Relaxed point defects in TiMgCu2O4 (C2/m)

Each is one defect in a periodic cell, named by the atoms that it adds and removes. Nearby atoms may have rearranged, and its site needn't be the most stable one. Unless it was free, the lattice is the bulk crystal's, which may come from another functional.

Ti in place of one Cu atom (Cu19Mg10O40Ti11, charge +3), loosely relaxed in r2SCAN:
80
Lattice="4.9421 -7.5678 5.1683 4.9421 7.5678 5.1683 -1.62 0 10.4009" pbc="T T T"
Cu 2.232 -3.105 3.972
Cu 2.242 3.098 3.953
O 3.997 -6.082 4.233
O 0.99 -0.005 4.248
O 3.992 6.084 4.232
Ti 4.78 -4.562 5.077
Ti 4.779 4.569 5.08
Ti 2.605 0.007 5.223
Ti -0.722 -0.008 5.323
O 5.832 -5.999 6.114
O 5.792 -2.991 6.133
O 5.793 2.997 6.134
O 5.834 6.001 6.11
O 3.502 -1.327 6.38
O 3.506 1.342 6.386
O 3.683 -4.501 6.667
Cu 1.763 -1.952 6.67
Cu 1.769 1.967 6.706
O 3.685 4.509 6.668
Mg 4.509 0.002 7.719
Mg 4.567 -5.994 7.757
Mg 4.568 -3.074 7.772
Mg 4.552 3.067 7.772
Mg 4.591 6.001 7.764
O 5.319 -1.515 8.757
O 5.323 1.516 8.755
O 5.384 -4.548 8.891
O -0.411 0.001 8.911
O 5.375 4.542 8.9
Cu 1.378 -3.014 9.12
Cu 7.12 -1.513 9.09
Cu 7.124 1.515 9.095
Cu 1.378 3.005 9.138
Cu 1.397 0.006 9.185
O 3.207 -3.041 9.347
O 3.348 -6.148 9.395
O 3.23 -0.002 9.355
O 3.207 3.035 9.355
O 3.339 6.147 9.385
Ti 4.103 -1.513 10.3
Ti 4.185 1.505 10.345
Ti 4.035 4.54 10.328
Ti 4.085 -4.545 10.352
Ti -1.483 0.002 10.482
O 5.076 -0.006 11.248
O 5.012 -3.024 11.266
O 5.011 3.025 11.277
O 4.962 -5.981 11.426
O 4.95 5.967 11.423
Cu 6.828 -3.006 11.539
Cu 1.103 -1.559 11.481
Cu 1.103 1.56 11.503
Cu 6.829 3.02 11.537
Cu 6.911 -0.008 11.619
O 2.848 -4.528 11.836
O 2.899 -1.516 11.794
O 2.903 1.509 11.783
O 2.841 4.524 11.845
O 8.743 -0.002 11.933
Mg 3.725 -3.03 12.897
Mg 3.701 -0.002 12.862
Mg 3.718 3.03 12.901
Mg 3.657 -6.048 12.989
Mg 3.659 6.044 12.99
O 4.623 -1.49 13.979
O 4.627 1.49 13.98
O 4.506 -4.52 14.092
O 4.508 4.521 14.091
Cu 6.449 -1.402 14.236
Cu 6.454 1.416 14.257
O 2.417 -0.002 14.505
O 2.438 -2.965 14.573
O 2.444 2.965 14.573
Ti 3.552 -1.578 15.485
Ti 3.554 1.581 15.488
O 4.198 0 16.484
Cu 6.037 0 16.74
Cu 5.991 -3.033 16.779
Cu 5.995 3.024 16.768
O 7.839 -0.003 17.036

Ti in place of one Mg atom (Cu20Mg9O40Ti11, charge +2), loosely relaxed in r2SCAN:
80
Lattice="4.9421 -7.5678 5.1683 4.9421 7.5678 5.1683 -1.62 0 10.4009" pbc="T T T"
O 0.435 0.059 3.636
Cu 2.224 -3.026 3.998
Cu 2.242 0.009 3.954
Cu 2.245 3.014 3.962
Ti 4.847 1.506 5.109
O 5.834 -3.063 6.139
O 5.836 0.004 6.127
O 5.842 3.014 6.131
O 5.829 6.089 6.13
O 5.817 -6.056 6.207
Cu 1.918 -1.513 6.358
Cu 1.911 1.507 6.351
O 3.717 -1.53 6.641
O 3.722 4.548 6.641
O 3.707 -4.616 6.731
O 3.707 1.51 6.661
Ti 4.578 -6.057 7.76
Mg 4.528 -3.014 7.768
Mg 4.536 0.006 7.765
Mg 4.536 3.014 7.767
Mg 4.537 6.032 7.764
O 5.381 -4.607 8.805
O 5.359 -1.529 8.879
O -0.387 0.013 8.923
O 5.366 1.51 8.875
O 5.367 4.55 8.879
Cu 1.424 -3.053 9.178
Cu 7.16 -1.523 9.153
Cu 1.417 0.021 9.194
Cu 7.162 1.508 9.172
Cu 1.425 3.005 9.19
O 3.268 -6.059 9.321
O 3.251 -3.066 9.404
O 3.238 0 9.409
O 3.244 3.025 9.413
O 3.246 6.078 9.396
Ti 4.067 -1.495 10.327
Ti 4.093 4.515 10.338
Ti 4.148 -4.511 10.436
Ti 4.192 1.511 10.403
Ti 4.101 7.531 10.415
O 5.027 -6.063 11.299
O 5.039 -3.057 11.31
O 5.022 -0.024 11.318
O 5.027 3.041 11.324
O 5.035 6.088 11.299
Cu 6.864 -3.026 11.538
Cu 1.094 -1.501 11.593
Cu 6.84 0.012 11.57
Cu 1.098 1.505 11.637
Cu 6.842 3 11.587
O 2.903 -4.563 11.854
O 2.897 -1.536 11.86
O 8.646 0.066 11.897
O 2.907 1.508 11.856
O 2.905 4.556 11.858
Mg 3.742 -6.06 12.969
Mg 3.724 -3.016 12.969
Mg 3.736 -0.015 12.966
Mg 3.73 3.035 12.968
Mg 3.739 6.036 12.965
O 4.563 -4.557 14.083
O 4.56 -1.537 14.07
O 4.553 1.512 14.09
O 4.565 4.555 14.069
Cu 6.363 -1.512 14.33
Cu 6.364 1.521 14.296
O 2.427 -6.053 14.626
O 2.426 -3.06 14.63
O 2.438 -0.028 14.609
O 2.441 3.048 14.613
O 2.421 6.07 14.616
Ti 3.318 -4.506 15.502
Ti 3.417 -1.494 15.62
Ti 3.43 4.509 15.624
Cu 6.041 2.999 16.746
Cu 6.042 -3.039 16.778
Cu 6.033 0.018 16.753
O 7.837 0.012 17.03
Ti 8.222 -0.049 20.657

Mg in place of one Ti atom (Cu48Mg25O96Ti23, charge -2), relaxed in r2SCAN:
192
Lattice="1.62 9.0814 -10.4009 -1.62 9.0814 10.4009 9.8843 0 10.3366" pbc="T T T"
O 2.05 9.081 -6.67
Cu 3.85 9.081 -6.431
Ti 0.815 6.056 -5.206
Ti 0.815 12.107 -5.206
O 7.452 9.081 -4.275
O 1.704 4.541 -4.244
O 1.702 7.567 -4.238
O 1.702 10.595 -4.238
O 1.704 13.622 -4.244
Cu 3.524 7.567 -3.999
Cu 3.524 10.596 -3.999
O 5.329 7.568 -3.738
O 5.329 10.595 -3.738
Mg 6.156 9.081 -2.631
O 1.246 3.066 -1.506
O 1.238 6.07 -1.504
O 6.982 7.568 -1.532
O 1.239 9.081 -1.501
O 6.982 10.594 -1.532
O 1.238 12.093 -1.504
O 1.246 15.097 -1.506
Cu 3.036 6.063 -1.229
Cu 3.037 9.082 -1.229
Cu 3.037 12.1 -1.229
O 4.86 6.054 -0.989
O 4.861 9.082 -0.989
O 4.86 12.109 -0.989
Mg 0.001 0 -0.001
Ti 0.001 2.939 0
Ti 5.753 4.541 -0.033
Ti 0.001 6.015 0
Ti 5.764 7.57 -0.032
Ti 0 9.081 -0.001
Ti 5.764 10.593 -0.031
Ti 0.001 12.148 0
Ti 0 15.224 -0.001
O 6.643 6.053 0.925
O 6.647 9.081 0.921
O 6.643 12.11 0.925
O 0.912 1.619 1.001
O 0.898 4.587 0.965
O 0.895 7.58 0.958
O 0.895 10.582 0.957
O 0.898 13.575 0.965
O 0.912 16.543 1.001
Cu 2.716 1.554 1.219
Cu 2.715 4.55 1.196
Cu 8.466 6.029 1.161
Cu 2.716 7.571 1.192
Cu 8.473 9.081 1.194
Cu 2.716 10.592 1.191
Cu 8.466 12.135 1.161
Cu 2.715 13.614 1.196
Cu 2.716 16.608 1.22
O 4.521 4.539 1.465
O 4.52 7.568 1.463
O 10.239 9.081 1.509
O 4.52 10.595 1.462
O 4.521 13.624 1.465
Mg 11.078 7.581 2.501
Mg 11.078 10.581 2.501
Mg 5.35 3.027 2.565
Mg -0.398 4.544 2.59
Mg 5.345 6.055 2.564
Mg -0.397 7.57 2.594
Mg 5.345 9.082 2.564
Mg -0.397 10.593 2.594
Mg 5.345 12.108 2.564
Mg -0.398 13.619 2.59
Mg 5.35 15.136 2.565
O 0.421 3.023 3.712
O 6.175 4.541 3.672
O 0.426 6.053 3.706
O 6.172 7.568 3.671
O 0.425 9.081 3.7
O 6.172 10.595 3.671
O 0.426 12.11 3.706
O 6.175 13.622 3.672
O 0.421 15.14 3.711
Cu 7.98 4.541 3.935
Cu 7.978 7.573 3.932
Cu 7.978 10.59 3.933
Cu 7.98 13.622 3.935
Cu 2.225 3.02 3.961
Cu 2.226 6.052 3.972
Cu 2.225 9.082 3.972
Cu 2.226 12.111 3.972
Cu 2.225 15.144 3.961
O 4.049 3.027 4.21
O 4.051 6.053 4.213
O 9.796 7.564 4.193
O 4.049 9.082 4.212
O 9.796 10.6 4.193
O 4.05 12.11 4.213
O 4.049 15.137 4.21
Ti 10.692 9.082 5.124
Ti 4.943 1.514 5.168
Ti 4.943 4.538 5.168
Ti 4.943 7.568 5.168
Ti -0.807 9.082 5.212
Ti 4.943 10.595 5.168
Ti 4.943 13.625 5.168
Ti 4.943 16.649 5.168
O 5.836 3.026 6.126
O 5.835 6.053 6.123
O 0.089 7.563 6.142
O 5.837 9.081 6.123
O 0.089 10.599 6.142
O 5.835 12.11 6.123
O 5.836 15.136 6.125
Cu 7.661 3.019 6.374
Cu 1.906 4.541 6.4
Cu 7.659 6.051 6.363
Cu 1.908 7.573 6.402
Cu 7.661 9.082 6.363
Cu 1.908 10.59 6.402
Cu 7.659 12.111 6.363
Cu 1.906 13.622 6.4
Cu 7.661 15.143 6.374
O 9.465 3.023 6.624
O 9.46 6.053 6.63
O 9.461 9.082 6.635
O 9.46 12.11 6.63
O 9.465 15.14 6.624
O 3.711 4.541 6.664
O 3.714 7.568 6.665
O 3.714 10.595 6.665
O 3.711 13.622 6.663
Mg 10.283 4.544 7.745
Mg 10.283 7.57 7.742
Mg 10.283 10.593 7.742
Mg 10.283 13.619 7.745
Mg 4.536 3.027 7.771
Mg 4.541 6.055 7.771
Mg -1.191 7.582 7.834
Mg 4.541 9.082 7.772
Mg -1.192 10.582 7.834
Mg 4.541 12.108 7.771
Mg 4.536 15.136 7.771
O -0.353 9.082 8.826
O 5.365 4.539 8.871
O 5.365 7.568 8.873
O 5.366 10.595 8.873
O 5.365 13.623 8.871
Cu 7.169 1.554 9.116
Cu 7.17 4.55 9.139
Cu 7.169 7.571 9.144
Cu 1.413 9.082 9.141
Cu 7.17 10.592 9.144
Cu 7.17 13.613 9.139
Cu 7.169 16.61 9.116
Cu 1.419 6.028 9.175
Cu 1.419 12.134 9.175
O 8.973 1.62 9.335
O 8.974 16.544 9.334
O 8.988 4.588 9.371
O 3.243 6.053 9.411
O 8.99 7.581 9.378
O 3.239 9.082 9.415
O 8.99 10.583 9.378
O 3.243 12.11 9.411
O 8.988 13.576 9.371
Ti 4.133 4.541 10.368
Ti 4.121 7.57 10.367
Ti 4.122 10.593 10.367
O 5.025 6.054 11.325
O 5.025 9.081 11.325
O 5.026 12.109 11.325
Cu 6.849 6.063 11.564
Cu 6.848 9.081 11.564
Cu 6.849 12.1 11.564
O 8.64 3.066 11.841
O 8.647 6.07 11.839
O 8.647 9.082 11.837
O 8.647 12.093 11.839
O 8.64 15.097 11.841
O 2.904 7.569 11.867
O 2.904 10.595 11.867
Mg 3.729 9.082 12.966
O 4.557 7.568 14.074
O 4.557 10.595 14.074
Cu 6.362 7.567 14.335
Cu 6.362 10.596 14.335
O 8.181 4.541 14.579
O 8.184 7.568 14.574
O 2.433 9.082 14.611
O 8.184 10.596 14.574
O 8.181 13.622 14.579
Ti 9.071 6.056 15.541
Ti 9.071 12.107 15.541
Cu 6.035 9.082 16.768
O 7.835 9.082 17.005

Cu in place of one Ti atom (Cu49Mg24O96Ti23, charge -2, atomic moments summing to 1 μB), relaxed in r2SCAN:
192
Lattice="1.62 9.0814 -10.4009 -1.62 9.0814 10.4009 9.8843 0 10.3366" pbc="T T T"
O 2.051 9.081 -6.685
Cu 3.853 9.081 -6.444
O 7.449 9.082 -4.272
O 1.703 4.545 -4.242
O 1.698 7.569 -4.247
O 1.698 10.594 -4.247
O 1.702 13.618 -4.243
Cu 3.52 7.566 -4.009
Cu 3.519 10.596 -4.011
O 5.322 7.566 -3.743
O 5.321 10.596 -3.745
Mg 6.139 9.081 -2.634
O 1.248 3.064 -1.508
O 1.239 6.075 -1.507
O 6.964 7.57 -1.54
O 1.236 9.082 -1.505
O 6.955 10.594 -1.543
O 1.236 12.089 -1.506
O 1.246 15.102 -1.506
Cu 3.035 6.066 -1.225
Cu 3.032 9.081 -1.224
Cu 3.032 12.099 -1.224
O 4.857 6.053 -0.986
O 4.853 9.08 -0.983
O 4.854 12.112 -0.985
Cu 0 0 0
Ti 5.752 4.541 -0.032
Ti 0.003 6.018 0.001
Ti 5.762 7.57 -0.031
Ti 0 9.082 0
Ti 5.758 10.593 -0.031
Ti 0.005 15.225 0.007
O 6.642 6.054 0.925
O 6.664 9.083 0.914
O 6.642 12.107 0.924
O 0.946 1.679 1.03
O 0.897 4.597 0.964
O 0.897 7.585 0.961
O 0.896 10.578 0.96
O 0.897 13.558 0.966
Cu 8.508 9.079 1.114
O 0.962 16.445 1.057
Cu 2.738 1.582 1.237
Cu 2.714 4.548 1.2
Cu 8.464 6.025 1.163
Cu 2.717 7.576 1.195
Cu 2.716 10.588 1.196
Cu 8.465 12.137 1.161
Cu 2.715 13.61 1.203
Cu 2.749 16.566 1.256
O 10.287 9.078 1.444
O 4.521 4.538 1.467
O 4.523 7.572 1.465
O 4.522 10.592 1.466
O 4.522 13.625 1.468
Mg 11.102 7.573 2.495
Mg 11.102 10.586 2.491
Mg 5.358 3.029 2.568
Mg -0.398 4.546 2.589
Mg 5.344 6.055 2.565
Mg -0.397 7.571 2.599
Mg 5.355 9.082 2.564
Mg -0.397 10.591 2.598
Mg 5.345 12.108 2.565
Mg -0.398 13.615 2.59
Mg 5.363 15.133 2.569
O 0.422 3.029 3.716
O 6.175 4.544 3.674
O 0.426 6.055 3.711
O 6.174 7.567 3.672
O 0.425 9.081 3.713
O 6.174 10.595 3.672
O 0.426 12.107 3.71
O 6.177 13.618 3.675
O 0.422 15.13 3.72
Cu 7.98 4.542 3.938
Cu 7.979 7.567 3.932
Cu 7.979 10.596 3.932
Cu 7.981 13.62 3.939
Cu 2.228 3.024 3.954
Cu 2.227 6.053 3.973
Cu 2.226 9.082 3.976
Cu 2.227 12.111 3.972
Cu 2.228 15.138 3.955
O 4.051 3.028 4.208
O 4.051 6.054 4.212
O 9.8 7.568 4.174
O 4.051 9.082 4.212
O 9.8 10.595 4.173
O 4.051 12.109 4.213
O 4.052 15.135 4.209
Ti 10.692 6.055 5.125
Ti 10.694 9.081 5.118
Ti 10.692 12.107 5.124
Ti 4.942 1.514 5.169
Ti 4.942 4.537 5.168
Ti -0.808 6.056 5.213
Ti 4.942 7.568 5.168
Ti -0.81 9.082 5.22
Ti 4.942 10.595 5.169
Ti -0.808 12.108 5.212
Ti 4.942 13.626 5.169
Ti 4.942 16.649 5.168
O 5.832 3.028 6.128
O 5.833 6.054 6.125
O 5.833 9.081 6.126
O 5.833 12.109 6.125
O 5.833 15.135 6.129
O 0.085 7.568 6.164
O 0.085 10.595 6.163
Cu 7.656 3.025 6.382
Cu 1.903 4.543 6.398
Cu 7.657 6.052 6.365
Cu 1.905 7.567 6.405
Cu 7.658 9.082 6.361
Cu 1.905 10.597 6.405
Cu 7.658 12.11 6.364
Cu 1.904 13.621 6.399
Cu 7.657 15.139 6.383
O 9.462 3.033 6.617
O 9.458 6.056 6.627
O 9.459 9.082 6.624
O 9.458 12.108 6.626
O 9.462 15.134 6.622
O 3.708 4.545 6.662
O 3.711 7.568 6.665
O 3.71 10.596 6.665
O 3.709 13.619 6.663
Mg 10.282 4.548 7.747
Mg 10.281 7.572 7.739
Mg 10.281 10.592 7.738
Mg 10.282 13.617 7.749
Mg 4.522 3.03 7.768
Mg 4.539 6.055 7.772
Mg -1.217 7.577 7.846
Mg 4.529 9.082 7.773
Mg -1.218 10.59 7.842
Mg 4.54 12.108 7.772
Mg 4.527 15.134 7.769
O 5.362 4.538 8.869
O 5.363 7.572 8.871
O -0.402 9.085 8.893
O 5.361 10.591 8.872
O 5.363 13.625 8.87
Cu 7.135 1.597 9.082
Cu 7.169 4.553 9.134
Cu 7.168 7.575 9.141
Cu 7.167 10.587 9.142
Cu 7.17 13.616 9.138
Cu 7.146 16.581 9.101
Cu 1.419 6.027 9.176
Cu 1.376 9.084 9.224
Cu 1.42 12.138 9.174
O 8.923 1.717 9.28
O 8.939 16.484 9.307
O 8.987 4.605 9.371
O 3.242 6.056 9.413
O 8.989 7.585 9.377
O 3.22 9.081 9.423
O 8.987 10.578 9.376
O 3.242 12.109 9.412
O 8.987 13.566 9.373
Ti 9.879 2.938 10.331
Ti 9.882 12.145 10.336
Ti 4.132 4.541 10.369
Ti 4.127 7.57 10.368
Ti 4.123 10.593 10.368
O 5.03 6.051 11.322
O 5.031 9.083 11.32
O 5.027 12.11 11.323
Cu 6.852 6.064 11.561
Cu 6.852 9.082 11.561
Cu 6.85 12.097 11.562
O 8.638 3.061 11.843
O 8.648 6.074 11.843
O 8.649 9.081 11.842
O 8.646 12.088 11.844
O 8.636 15.099 11.845
O 2.929 7.57 11.88
O 2.92 10.593 11.877
Mg 3.745 9.082 12.972
O 4.563 7.567 14.082
O 4.562 10.597 14.08
Cu 6.365 7.567 14.348
Cu 6.365 10.597 14.347
O 8.182 4.545 14.58
O 8.186 7.569 14.584
O 2.436 9.081 14.609
O 8.186 10.594 14.584
O 8.181 13.618 14.579
Cu 6.031 9.083 16.781
O 7.834 9.082 17.022
